Relaxed structures from a DFT study of the asymmetric 48.6° grain boundary (2 -5 0)/(-14 -1 8) (Σ87) in L12 Al3Sc

They can include metastable forms and reference structures, such as a clean host or a free molecule. Learned potentials proposed many of the starting structures, and made any amorphous part.

A form of the boundary (354 Al and 118 Sc atoms), relaxed in r2SCAN:
472
Lattice="12.2598 0 0.007 0 22.0071 0.005 -2.8465 4.7314 30.9268" pbc="T T T"
Sc 0 0 0
Sc 8.202 0.007 0.006
Al 10.207 11.002 0.031
Al 6.139 17.448 0.31
Al 10.226 17.443 0.318
Al 2.049 17.453 0.312
Al -0.003 6.462 0.443
Al 4.073 6.465 0.44
Al 8.167 6.464 0.468
Sc -0.009 12.904 0.741
Sc 4.118 12.902 0.724
Al 2.028 1.898 0.782
Al 6.123 1.895 0.783
Al 10.216 1.893 0.794
Sc 8.176 12.907 0.754
Al 4.08 19.347 1.089
Al 8.174 19.347 1.112
Al 0.001 19.353 1.105
Al 2.046 8.357 1.18
Al 6.137 8.351 1.198
Al 10.211 8.359 1.207
Al 2.058 14.79 1.422
Al 6.149 14.794 1.462
Al 10.215 14.791 1.498
Sc -0.021 3.796 1.565
Sc 4.073 3.799 1.563
Sc 8.17 3.794 1.589
Al 0.009 10.243 1.896
Al 4.119 10.25 1.909
Al 2.014 21.249 1.893
Al 6.13 21.223 1.88
Al 10.202 21.245 1.912
Al 8.183 10.259 1.961
Sc -0.013 16.696 2.197
Sc 4.111 16.694 2.168
Sc 8.188 16.674 2.187
Al 2.03 5.698 2.348
Al 6.133 5.699 2.362
Al 10.202 5.707 2.366
Al 2.081 12.13 2.569
Al -0.027 1.138 2.706
Al 4.057 1.126 2.652
Al 8.159 1.102 2.67
Al 6.194 12.163 2.697
Al 10.214 12.161 2.682
Al 2.027 18.577 3.029
Al 6.15 18.554 2.988
Al 10.198 18.581 2.978
Sc -0.002 7.612 3.124
Sc 4.094 7.596 3.094
Sc 8.179 7.617 3.151
Al 1.997 3.031 3.446
Al 6.097 3.048 3.442
Al -0.008 14.063 3.369
Al 4.162 14.058 3.388
Al 10.211 3.035 3.489
Al 8.197 14.059 3.551
Al 2.073 9.51 3.829
Sc 8.174 20.439 3.838
Sc -0.069 20.503 3.806
Sc 4.06 20.481 3.75
Al 6.153 9.486 3.883
Al 10.249 9.528 3.861
Al 2.089 15.898 3.977
Al 6.164 15.891 4.14
Al -0.026 4.933 4.21
Al 4.062 4.953 4.245
Al 10.214 15.918 4.194
Al 8.166 4.958 4.301
Sc 4.156 11.428 4.524
Sc 0.052 11.454 4.473
Al 6.098 22.339 4.535
Al 1.955 22.381 4.625
Al 10.188 22.36 4.641
Sc 8.256 11.385 4.692
Al 8.216 17.639 4.846
Al 4.203 17.787 4.828
Al -0.124 17.863 4.844
Al 2.062 6.898 5.01
Al 2.091 13.346 4.992
Al 6.115 6.815 5.062
Al 10.179 6.889 5.1
Sc 8.136 2.224 5.244
Sc 4.015 2.223 5.277
Sc -0.056 2.296 5.43
Al 10.304 13.364 5.399
Al 6.261 13.393 5.471
Al 6.012 19.697 5.623
Al 1.986 19.809 5.651
Al 4.046 8.761 5.787
Al -0.031 8.858 5.779
Al 10.253 19.711 5.843
Al 8.261 8.704 5.914
Sc 0.108 15.29 5.991
Al 2.051 4.183 6.069
Al 6.044 4.184 6.121
Sc 4.006 15.132 6.119
Al 10.177 4.139 6.247
Al 2.063 17.262 6.197
Al 6.129 10.577 6.408
Al 2.163 10.717 6.383
Al 4.011 21.541 6.476
Al 6.283 16.947 6.633
Al 8.181 21.6 6.567
Al 10.722 10.9 6.704
Al -0.207 21.622 6.714
Sc 0.003 6.115 6.758
Sc 3.946 6.079 7.022
Al 5.983 1.451 7.051
Sc 8.214 6.073 7.127
Sc 9.26 15.585 7.135
Al 8.078 18.942 7.114
Al 1.99 1.601 7.316
Al 10.033 1.371 7.519
Al 6.012 7.957 7.521
Al 1.923 13.656 7.533
Sc 0.094 18.631 7.628
Sc 3.967 18.773 7.617
Al 1.694 8.324 7.748
Al 4.167 12.105 7.666
Al 7.934 3.264 7.757
Al 4.073 3.271 7.939
Al 8.428 10.541 7.876
Al 11.408 13.433 7.992
Al 0.386 3.742 8.148
Al 6.629 14.72 8.119
Al 1.897 21.001 8.207
Al 6.157 20.604 8.254
Sc 10.779 8.479 8.429
Al 1.98 16.311 8.495
Al 9.733 17.872 8.757
Sc 1.159 11.346 8.918
Al 8.705 13.089 8.852
Al 5.924 10.131 8.952
Al 7.486 22.806 9.016
Al 5.75 5.047 9.088
Al -0.671 15.968 9.068
Al 10.124 3.6 9.169
Sc 4.122 22.646 9.193
Sc 4 14.522 9.293
Sc 9.474 20.67 9.297
Al 0.558 6.471 9.422
Al 8.073 8.108 9.377
Sc 6.799 17.643 9.378
Al 3.326 9.559 9.542
Al 10.692 11.123 9.614
Sc 0.025 23.378 9.591
Al 1.976 18.933 9.73
Al 6.072 12.666 9.852
Sc 2.719 4.595 10.04
Al 10.105 6.178 10.083
Al 1.27 14.051 10.114
Al 8.782 15.661 10.091
Al 7.496 3.201 10.248
Sc 5.378 7.658 10.33
Al 4.041 17.179 10.292
Al 0.568 9.132 10.481
Al -0.693 18.758 10.454
Sc 8.09 10.758 10.685
Al 3.336 12.17 10.737
Al 6.894 20.222 10.711
Al 9.566 23.263 10.744
Al 4.869 2.841 10.83
Al 1.961 21.605 10.799
Al -0.007 4.153 10.94
Sc 10.807 13.755 10.888
Al 6.09 15.314 11.005
Al 7.483 5.801 11.101
Al 2.661 7.269 11.185
Sc 1.268 16.715 11.244
Al 10.128 8.805 11.321
Al 8.855 18.36 11.302
Sc 4.109 19.822 11.371
Al -0.742 21.317 11.492
Al 5.372 10.326 11.588
Al 2.031 2.295 11.681
Al 0.572 11.815 11.658
Al 8.099 13.404 11.757
Sc 6.793 22.867 11.757
Sc 9.555 3.918 11.977
Al 4.734 5.392 11.963
Al 3.338 14.888 11.978
Al 10.812 16.433 11.991
Sc -0.063 6.875 12.137
Al 7.433 8.42 12.242
Al 6.091 17.938 12.178
Sc 2.644 9.932 12.39
Al 1.346 19.421 12.373
Al 8.876 20.99 12.406
Al 4.037 22.496 12.436
Al 10.144 11.481 12.524
Al -0.68 1.967 12.614
Sc 5.38 13.009 12.669
Al 0.594 14.491 12.838
Al 6.79 3.518 12.863
Al 2.011 4.988 12.868
Sc 8.119 16.045 12.927
Al 9.473 6.565 12.998
Al 4.7 8.045 13.144
Al 3.38 17.551 13.071
Sc 10.873 19.059 13.228
Al -0.073 9.556 13.273
Al 6.073 20.602 13.335
Al 7.416 11.107 13.433
Sc 1.3 22.088 13.489
Al 2.651 12.599 13.553
Al 8.847 23.614 13.57
Sc 4.052 3.127 13.666
Al 10.15 14.134 13.688
Al -0.69 4.623 13.791
Al 5.406 15.662 13.834
Sc 6.753 6.167 13.93
Al 1.991 7.65 14.021
Al 0.628 17.148 13.986
Al 8.13 18.707 14.073
Sc 9.467 9.198 14.151
Al 3.38 20.208 14.19
Al 4.69 10.715 14.32
Al 10.848 21.723 14.315
Sc -0.07 12.218 14.446
Al 1.318 2.742 14.535
Al 6.074 23.246 14.474
Al 7.437 13.768 14.577
Al 8.818 4.28 14.709
Sc 2.677 15.267 14.726
Al 4.022 5.773 14.778
Al 10.168 16.792 14.845
Al -0.736 7.296 14.928
Sc 5.42 18.324 14.977
Al 6.74 8.821 15.058
Al 0.628 19.82 15.123
Al 1.977 10.318 15.19
Sc 8.126 21.358 15.224
Al 9.48 11.866 15.316
Al 3.361 22.856 15.326
Sc -1.414 2.369 15.464
Al 4.715 13.373 15.464
Al 6.07 3.89 15.601
Al -0.05 14.88 15.611
Sc 1.305 5.388 15.704
Al 7.453 16.427 15.737
Al 8.802 6.925 15.804
Sc 4.011 8.421 15.95
Al 2.691 17.924 15.869
Al 10.167 19.449 16
Al -0.737 9.954 16.082
Al 5.409 20.972 16.149
Sc 6.754 11.478 16.202
Al 0.612 22.465 16.218
Al 1.994 12.978 16.35
Al 8.113 24.003 16.392
Al 3.356 3.5 16.453
Sc 9.501 14.528 16.481
Al -1.417 5.022 16.613
Al 4.741 16.031 16.608
Al 6.051 6.538 16.738
Sc -0.036 17.547 16.776
Al 1.301 8.038 16.855
Al 8.803 9.597 16.941
Al 7.44 19.096 16.907
Sc 2.678 20.579 16.997
Al 4.025 11.083 17.093
Al 10.121 22.123 17.136
Al -0.719 12.611 17.239
Sc 5.379 23.618 17.261
Al 0.584 3.131 17.358
Sc 8.13 4.657 17.438
Al 6.78 14.146 17.374
Al 2.015 15.639 17.494
Al 3.357 6.144 17.592
Sc -1.442 7.686 17.699
Al 9.504 17.19 17.654
Al 4.731 18.7 17.783
Al 6.05 9.194 17.856
Al -0.042 20.18 17.93
Sc 1.312 10.701 18
Al 8.837 12.254 18.089
Al 7.42 21.757 18.059
Al 2.641 23.228 18.065
Sc 4.051 13.737 18.259
Al 10.111 24.778 18.313
Al -0.713 15.264 18.403
Al 5.394 4.25 18.491
Al 0.555 5.756 18.521
Sc 6.787 16.813 18.537
Al 8.085 7.325 18.554
Al 3.339 8.807 18.749
Al 1.998 18.325 18.685
Sc 9.494 19.87 18.79
Al -1.381 10.313 18.937
Al 6.093 11.857 18.949
Al 4.697 21.354 18.965
Sc -0.124 22.828 18.951
Sc 2.638 3.879 19.171
Al 1.332 13.341 19.17
Al 7.4 24.45 19.247
Al 8.859 14.931 19.269
Al 4.058 16.419 19.339
Al 10.173 5.429 19.436
Sc 5.322 6.924 19.556
Al 0.576 8.385 19.626
Al -0.697 17.941 19.606
Sc 8.163 10.03 19.683
Al 6.77 19.476 19.742
Al 1.948 20.945 19.827
Al 3.341 11.432 19.923
Sc -1.376 12.991 20.039
Al 9.438 22.592 19.987
Al 7.47 5.141 20.129
Al 4.562 23.905 20.097
Al -0.135 3.482 20.183
Al 2.537 6.524 20.216
Al 6.095 14.576 20.19
Sc 1.341 15.987 20.242
Al 8.863 17.614 20.446
Al 10.123 7.988 20.473
Al 5.39 9.567 20.635
Sc 4.052 19.087 20.598
Al 1.935 23.545 20.679
Al 0.649 11.085 20.837
Al 8.161 12.694 20.814
Al -0.674 20.568 20.844
Sc 6.712 22.151 20.888
Al 3.359 14.08 21.076
Al 7.455 7.812 21.198
Sc 9.406 3.368 21.337
Al -1.261 15.622 21.314
Al 6.105 17.187 21.385
Sc 2.632 9.102 21.549
Al 8.872 20.275 21.505
Sc -0.043 6.076 21.631
Sc 5.431 12.223 21.635
Al 1.358 18.638 21.55
Sc 5.309 4.099 21.735
Al 3.681 21.699 21.84
Al -0.693 23.145 21.759
Al 1.945 3.94 21.911
Al 10.101 10.777 21.86
Sc 8.272 15.4 22.009
Al 3.507 16.615 21.975
Al 0.726 13.656 22.075
Al -0.302 8.874 22.17
Al 7.451 10.435 22.433
Sc -1.349 18.266 22.498
Al 7.534 5.744 22.72
Al 3.274 6.141 22.674
Al 2.802 12.025 22.808
Al 9.045 23.004 22.779
Al -1.977 13.312 22.935
Al 5.358 23.475 22.989
Al 1.003 16.204 23.052
Al 7.737 18.422 23.179
Al 1.497 23.482 23.17
Sc 5.464 7.972 23.311
Sc 9.337 8.114 23.299
Al 5.264 14.64 23.261
Al 7.508 13.09 23.394
Al 3.419 18.789 23.406
Al -0.602 25.375 23.409
Al 7.441 25.144 23.611
Al 1.353 7.803 23.813
Sc 0.171 11.161 23.793
Sc 1.217 20.673 23.8
Sc 5.485 20.667 23.905
Al 3.448 25.294 23.876
Al 9.638 5.123 24.213
Al -1.291 15.846 24.223
Sc 9.427 20.631 24.169
Al 3.148 9.798 24.295
Al 1.25 5.145 24.361
Al 5.42 5.205 24.452
Al 7.268 16.028 24.545
Al 3.302 16.168 24.519
Al 7.368 9.484 24.73
Al -0.746 22.606 24.68
Sc 5.425 11.613 24.809
Al 3.387 22.561 24.806
Sc 9.323 11.455 24.936
Al 7.38 22.563 24.859
Al 1.17 18.042 25.013
Al -0.822 7.034 25.084
Al 9.461 17.887 25.149
Al 5.384 17.985 25.14
Al 7.445 6.936 25.276
Al 3.419 7.049 25.305
Al -0.873 13.382 25.529
Al 3.17 13.352 25.456
Sc 9.487 24.449 25.498
Sc 1.295 24.521 25.684
Sc 5.415 24.522 25.65
Al -0.748 19.857 25.828
Al 7.34 13.4 25.935
Al 7.369 19.847 25.917
Al 3.316 19.93 25.865
Al 9.555 8.883 26.083
Al 5.228 8.959 26.099
Al 1.215 9.107 26.082
Sc 1.175 15.36 26.235
Al -0.757 4.385 26.286
Al 7.476 4.365 26.302
Al 3.333 4.406 26.392
Sc 5.275 15.318 26.403
Sc 9.379 15.291 26.454
Al 1.264 21.787 26.626
Al -0.783 10.827 26.734
Al 5.369 21.793 26.683
Al 9.457 21.812 26.717
Al 3.267 10.855 26.787
Al 7.342 10.847 26.95
Al 3.278 17.259 27.044
Sc 9.5 6.243 27.121
Sc 1.257 6.306 27.089
Al -0.818 17.217 27.066
Al 7.357 17.235 27.098
Sc 5.371 6.265 27.177
Al 1.234 12.686 27.376
Al -0.781 23.711 27.438
Al 5.269 12.687 27.539
Al 3.334 23.698 27.485
Al 7.434 23.714 27.481
Al 9.439 12.683 27.558
Sc 1.252 19.129 27.776
Sc 5.337 19.149 27.834
Sc 9.433 19.133 27.803
Al -0.767 8.164 27.95
Al 3.281 8.192 27.939
Al 7.404 8.169 27.899
Al -0.783 14.585 28.246
Al 3.237 14.582 28.23
Al 9.458 25.608 28.222
Al 1.272 25.643 28.257
Al 5.374 25.62 28.276
Al 7.35 14.615 28.358
Al -0.771 21.039 28.562
Al 3.298 21.047 28.565
Al 7.401 21.048 28.579
Sc 9.443 10.05 28.73
Sc 1.242 10.071 28.74
Sc 5.32 10.051 28.76
Al -0.771 5.501 29.015
Al 3.301 5.523 29.047
Al 7.417 5.496 29.034
Al 1.248 16.486 28.966
Al 5.312 16.495 29.018
Al 9.421 16.502 29.031
Sc 1.261 22.951 29.338
Al -0.784 11.955 29.43
Sc 5.358 22.947 29.364
Sc 9.452 22.949 29.363
Al 3.282 11.951 29.466
Al 7.373 11.956 29.505
Al -0.78 18.387 29.72
Al 3.293 18.395 29.73
Al 7.385 18.388 29.748
Al 1.256 7.398 29.815
Al 5.35 7.399 29.838
Al 9.43 7.392 29.823
Al 7.403 24.847 30.145
Al -0.785 24.853 30.133
Al 3.308 24.851 30.144
Sc 1.255 13.838 30.174
Sc 5.313 13.844 30.203
Sc 9.44 13.841 30.187
Al 1.264 20.281 30.459
Al 5.358 20.281 30.488
Al 9.434 20.283 30.484
Al -0.795 9.303 30.609
Al 3.292 9.297 30.617
Al 7.382 9.292 30.615
Sc 1.229 4.732 30.917
Al -0.776 15.744 30.897
Al 3.283 15.735 30.927

A form of the boundary (354 Al and 118 Sc atoms), relaxed in r2SCAN:
472
Lattice="12.2598 0 0.0065 0 22.0071 0.004 -3.0143 4.6569 30.7887" pbc="T T T"
Sc 0 0 0
Sc 8.166 0.003 0.014
Al 10.206 11 0.042
Al 2.069 17.451 0.28
Al 6.144 17.451 0.292
Al 10.223 17.451 0.307
Al 4.072 6.456 0.445
Al -0.017 6.458 0.463
Al 8.157 6.456 0.49
Sc 0.01 12.902 0.722
Sc 4.118 12.901 0.706
Al 2.035 1.901 0.786
Al 6.125 1.9 0.815
Al 10.195 1.896 0.816
Sc 8.178 12.904 0.767
Al 4.093 19.349 1.066
Al 8.172 19.348 1.095
Al 0.005 19.351 1.079
Al 6.131 8.341 1.204
Al 10.199 8.348 1.226
Al 2.044 8.352 1.175
Al 2.073 14.795 1.401
Al 10.228 14.794 1.44
Al 6.152 14.79 1.455
Sc -0.036 3.797 1.583
Sc 4.085 3.797 1.588
Sc 8.154 3.803 1.629
Al 0.008 10.235 1.894
Al 4.116 10.24 1.897
Al 6.126 21.248 1.886
Al 2.032 21.259 1.868
Al 10.192 21.252 1.897
Al 8.18 10.239 1.973
Sc 0.003 16.694 2.17
Sc 4.133 16.693 2.163
Sc 8.186 16.669 2.2
Al 2.029 5.692 2.336
Al 6.127 5.689 2.391
Al 10.182 5.695 2.408
Al 2.085 12.12 2.552
Al -0.036 1.149 2.694
Al 4.074 1.135 2.665
Al 8.152 1.144 2.744
Al 6.184 12.142 2.683
Al 10.23 12.129 2.668
Al 2.056 18.587 2.963
Al 6.137 18.581 2.97
Al 10.203 18.593 2.979
Sc -0.015 7.599 3.125
Sc 4.087 7.579 3.087
Sc 8.169 7.594 3.175
Al 0.013 14.049 3.333
Al 1.998 3.023 3.442
Al 4.172 14.051 3.372
Al 6.128 3.047 3.531
Al 10.164 3.032 3.538
Al 8.199 14.004 3.488
Sc -0.038 20.519 3.743
Sc 4.056 20.504 3.742
Al 2.069 9.5 3.812
Sc 8.153 20.471 3.803
Al 6.144 9.453 3.873
Al 10.242 9.502 3.871
Al 2.103 15.912 3.967
Al 10.238 15.886 4.071
Al -0.038 4.929 4.207
Al 6.162 15.89 4.159
Al 4.084 4.941 4.267
Al 8.135 4.939 4.423
Sc 0.062 11.435 4.462
Sc 4.153 11.411 4.506
Al 1.965 22.383 4.601
Al 6.108 22.379 4.578
Al 10.172 22.378 4.612
Sc 8.253 11.356 4.702
Al 4.188 17.813 4.818
Al 8.167 17.762 4.802
Al -0.025 17.892 4.769
Al 2.05 6.892 4.967
Al 2.096 13.347 4.968
Al 6.099 6.789 5.098
Al 10.147 6.876 5.169
Sc 4.021 2.229 5.305
Al 10.343 13.298 5.337
Sc -0.069 2.273 5.4
Al 6.199 13.292 5.445
Sc 8.153 2.26 5.558
Al 6 19.743 5.638
Al 1.996 19.782 5.617
Al 4.034 8.745 5.763
Al -0.043 8.846 5.765
Al 10.241 19.747 5.754
Sc 0.097 15.265 5.93
Al 2.023 4.164 6.022
Al 8.224 8.613 5.98
Sc 4.024 15.111 6.12
Al 10.235 4.223 6.185
Sc 8.313 15.168 6.162
Al 2.088 17.242 6.219
Al 6.022 4.178 6.286
Al 6.106 10.516 6.378
Al 2.171 10.72 6.368
Al 10.284 17.131 6.434
Al 8.17 21.529 6.508
Al 3.994 21.56 6.491
Al 6.14 17.074 6.628
Al -0.128 21.557 6.591
Sc 0.05 6.122 6.736
Al 10.701 10.875 6.683
Sc 3.85 6.087 6.995
Al 5.884 1.462 7.192
Al 8.026 18.95 7.163
Al 1.939 1.571 7.257
Al 10.216 1.206 7.428
Sc 8.171 5.878 7.411
Al 5.945 7.892 7.534
Al 1.86 13.626 7.5
Al 4.183 12.172 7.564
Sc 0.071 18.652 7.606
Sc 3.959 18.822 7.628
Al 1.664 8.329 7.731
Al 8.385 10.544 7.836
Al 3.929 3.291 7.94
Al 11.351 13.42 7.941
Al 0.366 3.724 8.102
Al 6.439 14.661 8.155
Al 1.871 20.966 8.187
Al 6.15 20.814 8.336
Sc 10.716 8.45 8.373
Al 1.895 16.275 8.481
Al 7.867 22.997 8.662
Al 9.969 3.513 8.826
Al 8.612 13.07 8.8
Al 9.609 17.763 8.817
Al 5.859 10.109 8.907
Sc 1.092 11.313 8.87
Al -0.742 15.909 8.993
Al 5.502 5.133 9.09
Sc 3.902 22.691 9.212
Al 8.002 8.132 9.339
Sc 3.885 14.469 9.299
Sc 9.371 20.589 9.336
Al 0.503 6.484 9.387
Sc 6.712 17.566 9.354
Al 3.258 9.55 9.521
Al 10.617 11.098 9.559
Sc 0.033 23.358 9.552
Al 1.923 18.894 9.708
Al 7.344 3.31 9.806
Al 5.979 12.612 9.843
Sc 2.59 4.598 10.011
Al 10.052 6.134 9.972
Al 8.709 15.563 9.997
Al 1.186 14.007 10.08
Sc 5.294 7.682 10.312
Al 3.965 17.138 10.252
Al 0.485 9.111 10.441
Al -0.752 18.72 10.406
Sc 8.015 10.721 10.645
Al 4.778 2.882 10.71
Al 3.245 12.131 10.717
Al 6.83 20.072 10.705
Al 9.579 23.191 10.669
Al -0.128 4.124 10.831
Sc 10.736 13.708 10.84
Al 1.867 21.545 10.782
Al 7.39 5.802 10.978
Al 6.008 15.262 10.971
Al 2.568 7.26 11.145
Sc 1.2 16.681 11.213
Al 10.052 8.763 11.26
Al 8.762 18.284 11.305
Sc 4.043 19.787 11.321
Al -0.799 21.278 11.447
Sc 6.738 22.834 11.421
Al 5.293 10.307 11.546
Al 1.96 2.264 11.625
Al 0.49 11.775 11.606
Al 8.023 13.361 11.704
Sc 9.435 3.868 11.765
Al 4.636 5.379 11.889
Al 3.25 14.848 11.951
Al 10.737 16.379 11.95
Sc -0.159 6.832 12.073
Al 6.007 17.877 12.141
Al 7.355 8.39 12.19
Sc 2.56 9.896 12.349
Al 1.273 19.383 12.345
Al 8.792 20.958 12.333
Al 3.988 22.467 12.371
Al -0.75 1.951 12.534
Al 10.065 11.44 12.465
Al 6.707 3.48 12.646
Sc 5.3 12.974 12.626
Al 1.904 4.943 12.816
Al 0.511 14.458 12.787
Al 9.381 6.505 12.899
Sc 8.041 15.996 12.886
Al 3.302 17.521 13.027
Al 4.617 8.015 13.096
Al -0.159 9.512 13.215
Sc 10.797 19.021 13.17
Al 6.011 20.597 13.255
Al 7.338 11.068 13.377
Al 8.74 23.584 13.426
Al 2.566 12.56 13.501
Sc 1.227 22.07 13.46
Sc 3.961 3.099 13.597
Al 10.07 14.095 13.63
Al -0.805 4.569 13.695
Sc 6.658 6.116 13.84
Al 5.324 15.622 13.789
Al 0.544 17.112 13.937
Al 1.899 7.602 13.96
Al 8.049 18.683 14.013
Sc 9.384 9.151 14.077
Al 3.311 20.189 14.134
Al 10.766 21.7 14.243
Al 4.604 10.675 14.259
Al 6.006 23.218 14.318
Sc -0.157 12.179 14.378
Al 1.235 2.707 14.503
Al 7.357 13.727 14.518
Al 8.721 4.22 14.579
Al 3.932 5.719 14.732
Sc 2.592 15.234 14.667
Al 10.095 16.752 14.784
Al -0.827 7.244 14.854
Sc 5.34 18.294 14.914
Al 6.657 8.772 14.987
Al 1.886 10.276 15.12
Al 0.552 19.798 15.077
Sc 8.056 21.337 15.149
Al 9.398 11.824 15.243
Al 3.286 22.834 15.288
Sc -1.499 2.331 15.395
Al 4.631 13.335 15.395
Al 5.976 3.836 15.501
Al -0.136 14.845 15.546
Sc 1.205 5.332 15.641
Al 8.71 6.871 15.713
Al 7.376 16.394 15.67
Al 2.605 17.897 15.802
Sc 3.922 8.375 15.875
Al 10.089 19.426 15.936
Al -0.833 9.918 16.006
Sc 6.67 11.436 16.123
Al 5.33 20.95 16.058
Al 0.541 22.449 16.211
Al 1.905 12.942 16.271
Al 8.026 23.963 16.286
Sc 9.419 14.491 16.411
Al 3.256 3.451 16.471
Al -1.504 4.969 16.547
Al 4.658 15.995 16.531
Al 5.951 6.481 16.655
Sc -0.122 17.518 16.712
Al 1.213 7.987 16.776
Al 7.363 19.068 16.83
Al 8.718 9.557 16.853
Sc 2.604 20.554 16.95
Al 3.938 11.048 17.001
Al 10.067 22.101 17.094
Al -0.808 12.574 17.159
Sc 5.301 23.571 17.193
Sc 8.035 4.599 17.329
Al 6.696 14.109 17.288
Al 0.522 3.086 17.364
Al 1.924 15.602 17.412
Al 3.251 6.073 17.534
Sc -1.535 7.649 17.619
Al 9.421 17.158 17.574
Al 4.645 18.655 17.694
Al 5.96 9.149 17.762
Sc 1.221 10.673 17.903
Al -0.119 20.165 17.891
Al 8.751 12.212 18.002
Al 7.357 21.727 17.973
Al 2.555 23.189 18.143
Sc 3.962 13.695 18.163
Al -0.803 15.23 18.325
Al 10.012 24.719 18.255
Al 5.274 4.202 18.418
Al 7.989 7.287 18.444
Sc 6.702 16.773 18.44
Al 0.47 5.711 18.457
Al 3.255 8.792 18.648
Al 1.907 18.28 18.599
Sc 9.421 19.837 18.716
Al -1.475 10.291 18.839
Al 6.012 11.821 18.838
Al 4.626 21.291 18.901
Sc -0.173 22.802 19.024
Al 1.239 13.308 19.085
Al 8.772 14.895 19.184
Al 3.969 16.363 19.243
Al 7.302 24.406 19.164
Al 10.061 5.391 19.342
Sc 2.524 3.836 19.369
Sc 5.219 6.883 19.468
Al 0.499 8.386 19.484
Al -0.79 17.906 19.53
Sc 8.062 9.989 19.577
Al 6.693 19.409 19.644
Al 3.254 11.408 19.818
Al 1.872 20.868 19.812
Sc -1.474 12.961 19.949
Al 7.395 5.125 20.007
Al 9.39 22.545 19.959
Al -0.317 3.478 20.121
Al 2.432 6.598 20.084
Al 6.017 14.538 20.073
Sc 1.247 15.949 20.144
Al 4.484 23.788 20.08
Al 8.777 17.558 20.349
Al 10.014 7.95 20.383
Al 5.297 9.532 20.537
Sc 3.968 18.987 20.477
Al 8.075 12.662 20.709
Al 0.553 11.107 20.792
Al -0.79 20.536 20.817
Sc 6.672 22.071 20.778
Al 3.283 14.058 20.947
Al 1.918 23.359 20.983
Al 7.339 7.775 21.081
Sc 9.229 3.311 21.237
Al -1.356 15.572 21.23
Al 6.004 17.119 21.269
Sc 2.55 9.104 21.436
Al 8.758 20.186 21.402
Sc -0.109 6.08 21.454
Sc 5.377 12.201 21.49
Al 1.26 18.538 21.451
Sc 5.36 3.979 21.578
Al 3.76 21.536 21.699
Al 10.004 10.761 21.796
Sc 8.17 15.357 21.919
Al 3.403 16.561 21.883
Al -0.347 8.907 21.973
Al 0.65 13.599 21.989
Al -0.708 23.156 21.963
Al 1.395 3.673 22.127
Al 7.367 10.395 22.308
Sc -1.454 18.22 22.416
Al 3.112 5.855 22.453
Al 7.391 5.704 22.603
Al 2.823 12.008 22.635
Al 8.896 22.946 22.688
Al -2.089 13.25 22.849
Al 5.332 23.379 22.849
Al 0.877 16.126 22.954
Al 7.598 18.341 23.058
Sc 5.303 7.848 23.161
Sc 9.191 8.018 23.183
Al 5.079 14.498 23.226
Al 7.401 13.044 23.289
Al 3.317 18.777 23.256
Sc 1.091 20.792 23.378
Al -0.954 25.463 23.361
Al 7.323 25.099 23.533
Al 1.235 7.72 23.626
Al 3.378 25.208 23.597
Sc 5.412 20.583 23.794
Al -1.439 15.794 24.106
Sc 9.212 20.548 24.053
Al 9.39 5.112 24.198
Al 3.122 9.596 24.161
Al 1.092 5.14 24.281
Al 5.267 5.11 24.298
Al -1.022 9.538 24.355
Al 7.091 15.95 24.421
Al 3.156 16.153 24.412
Al 3.24 22.492 24.503
Al 7.174 9.428 24.571
Sc 0.949 11.502 24.628
Al -0.973 22.447 24.604
Sc 5.238 11.559 24.67
Al 1.038 18.056 24.809
Al 7.239 22.506 24.767
Sc 9.165 11.404 24.859
Al -0.979 6.922 25.036
Al 9.305 17.824 25.025
Al 5.228 17.924 25.027
Al 3.262 6.927 25.151
Al 7.266 6.887 25.173
Sc 1.109 24.409 25.232
Al 3.063 13.377 25.345
Sc 9.33 24.396 25.389
Al -1.081 13.371 25.452
Sc 5.241 24.44 25.485
Al -0.885 19.794 25.62
Al 3.163 19.88 25.692
Al 7.166 13.323 25.821
Al 7.212 19.778 25.823
Al 9.287 8.778 26.02
Al 1.095 8.908 25.987
Al 5.074 8.856 25.972
Sc 1.009 15.314 26.087
Al -0.91 4.291 26.178
Al 3.154 4.29 26.211
Al 7.297 4.287 26.188
Sc 9.2 15.235 26.328
Sc 5.109 15.258 26.283
Al 1.126 21.73 26.367
Al 5.178 21.729 26.522
Al 3.1 10.78 26.63
Al 9.299 21.74 26.582
Al -0.976 10.783 26.718
Al 7.159 10.757 26.823
Al -0.98 17.168 26.918
Al 3.118 17.217 26.916
Sc 1.108 6.199 26.986
Sc 5.206 6.166 27.047
Sc 9.3 6.151 27.046
Al 7.193 17.169 26.977
Al 1.062 12.666 27.302
Al -0.903 23.637 27.252
Al 3.134 23.623 27.259
Al 7.264 23.647 27.347
Al 5.09 12.619 27.417
Al 9.249 12.621 27.457
Sc 1.093 19.076 27.614
Sc 5.175 19.09 27.703
Sc 9.277 19.071 27.664
Al -0.941 8.077 27.81
Al 3.125 8.088 27.82
Al 7.206 8.082 27.826
Al 1.109 25.526 28.045
Al -0.968 14.541 28.122
Al 3.078 14.527 28.107
Al 5.188 25.535 28.125
Al 9.298 25.521 28.095
Al 7.177 14.549 28.237
Al -0.92 20.974 28.381
Al 3.135 20.981 28.399
Al 7.233 20.977 28.454
Sc 1.076 10 28.59
Sc 5.129 9.977 28.627
Sc 9.259 9.975 28.62
Al 1.082 16.43 28.816
Al -0.93 5.417 28.892
Al 3.136 5.421 28.904
Al 7.23 5.411 28.921
Al 5.145 16.43 28.893
Al 9.254 16.434 28.895
Sc 1.108 22.867 29.16
Sc 5.177 22.872 29.201
Sc 9.297 22.873 29.206
Al -0.966 11.876 29.35
Al 3.11 11.88 29.335
Al 7.189 11.874 29.389
Al -0.937 18.322 29.563
Al 3.131 18.329 29.585
Al 7.218 18.318 29.614
Al 1.089 7.321 29.694
Al 5.169 7.32 29.723
Al 9.257 7.319 29.71
Sc 1.083 13.766 30.023
Al -0.933 24.773 29.973
Al 3.137 24.769 29.974
Al 7.227 24.769 30.004
Sc 5.144 13.769 30.084
Sc 9.252 13.768 30.068
Al 1.104 20.214 30.299
Al 5.19 20.213 30.345
Al 9.279 20.212 30.326
Al -0.961 9.219 30.483
Al 3.118 9.219 30.497
Al 7.193 9.218 30.509
Al -0.944 15.669 30.747
Sc 1.096 4.66 30.771
Al 3.116 15.66 30.789
